Relaxed crystal structures

PbZr4S8 (R-3m), relaxed in r2SCAN:
{"group": "R-3m", "cell": {"a": 7.297, "c": 21.248}, "sites": [["Pb", "3a", 0, 0, 0], ["Zr", "3b", 0, 0, 0.5], ["Zr", "9d", 0.5, 0, 0.5], ["S", "6c", 0, 0, 0.2356], ["S", "18h", 0.1662, 0.8338, 0.5715]]}

Ba2Zr3S8 (C2/m), relaxed in r2SCAN:
{"group": "C2/m", "cell": {"a": 14.948, "b": 7.702, "c": 6.605, "beta": 108.32}, "sites": [["Ba", "4i", 0.2642, 0, 0.8287], ["Zr", "2a", 0, 0, 0], ["Zr", "4h", 0, 0.262, 0.5], ["S", "4i", 0.0986, 0, 0.3979], ["S", "4i", 0.3915, 0, 0.536], ["S", "8j", 0.1, 0.2293, 0.8922]]}

Li4Zr3S8 (R-3m), relaxed in r2SCAN:
{"group": "R-3m", "cell": {"a": 7.413, "c": 19.338}, "sites": [["Li", "3a", 0, 0, 0], ["Li", "3b", 0, 0, 0.5], ["Li", "6c", 0, 0, 0.3652], ["Zr", "9d", 0.5, 0, 0.5], ["S", "6c", 0, 0, 0.2413], ["S", "18h", 0.1617, 0.8383, 0.0915]]}

Li4Zr3S8 (P4132), relaxed in r2SCAN:
{"group": "P4_132", "cell": {"a": 10.507}, "sites": [["Zr", "12d", 0.125, 0.8673, 0.1173], ["Li", "4b", 0.875, 0.875, 0.875], ["Li", "12d", 0.125, 0.1319, 0.3819], ["S", "8c", 0.1196, 0.1196, 0.1196], ["S", "24e", 0.1296, 0.8819, 0.88]]}

Li4Zr3S8 (R-3m), relaxed in r2SCAN:
{"group": "R-3m", "cell": {"a": 7.377, "c": 18.245}, "sites": [["Li", "9e", 0.5, 0, 0], ["Li", "3b", 0, 0, 0.5], ["Zr", "9d", 0.5, 0, 0.5], ["S", "6c", 0, 0, 0.2497], ["S", "18h", 0.1629, 0.8371, 0.0887]]}

Tl2Cu2Zr3S8 (C2/m), relaxed in r2SCAN:
{"group": "C2/m", "cell": {"a": 14.325, "b": 3.718, "c": 14.003, "beta": 114.42}, "sites": [["Tl", "4i", 0.1722, 0, 0.8005], ["Cu", "4i", 0.4557, 0, 0.8052], ["Zr", "2a", 0, 0, 0], ["Zr", "4i", 0.1566, 0, 0.3804], ["S", "4i", 0.1415, 0, 0.1905], ["S", "4i", 0.205, 0, 0.5793], ["S", "4i", 0.3981, 0, 0.0436], ["S", "4i", 0.4763, 0, 0.6521]]}

BaZrS3 (Pnma), relaxed in r2SCANh:
{"group": "Pnma", "cell": {"a": 7.121, "b": 10.014, "c": 7.029}, "sites": [["Ba", "4c", 0.0455, 0.25, 0.4901], ["Zr", "4a", 0, 0, 0], ["S", "4c", 0.4937, 0.25, 0.5626], ["S", "8d", 0.212, 0.5327, 0.7121]]}
